Relaxed crystal structures

In7AlBi8 (F-43m), relaxed in r2SCAN+rVV10:
{"group": "F-43m", "cell": {"a": 13.335}, "sites": [["In", "4a", 0, 0, 0], ["In", "24g", 0.0008, 0.25, 0.25], ["Al", "4b", 0.5, 0.5, 0.5], ["Bi", "16e", 0.3792, 0.3792, 0.3792], ["Bi", "16e", 0.8749, 0.8749, 0.8749]]}

Ga7AlBi8 (F-43m), relaxed in r2SCAN+rVV10:
{"group": "F-43m", "cell": {"a": 12.644}, "sites": [["Ga", "4a", 0, 0, 0], ["Ga", "24g", 0.0002, 0.25, 0.25], ["Al", "4b", 0.5, 0.5, 0.5], ["Bi", "16e", 0.3747, 0.3747, 0.3747], ["Bi", "16e", 0.875, 0.875, 0.875]]}

Tl7AlSb8 (F-43m), relaxed in r2SCAN+rVV10:
{"group": "F-43m", "cell": {"a": 13.17}, "sites": [["Tl", "4a", 0, 0, 0], ["Tl", "24g", 0.0011, 0.25, 0.25], ["Al", "4b", 0.5, 0.5, 0.5], ["Sb", "16e", 0.3807, 0.3807, 0.3807], ["Sb", "16e", 0.875, 0.875, 0.875]]}

Ga7AlBi8 (F-43m), relaxed in PBEsol:
{"group": "F-43m", "cell": {"a": 12.673}, "sites": [["Ga", "4a", 0, 0, 0], ["Ga", "24g", 0.0001, 0.25, 0.25], ["Al", "4b", 0.5, 0.5, 0.5], ["Bi", "16e", 0.3747, 0.3747, 0.3747], ["Bi", "16e", 0.875, 0.875, 0.875]]}
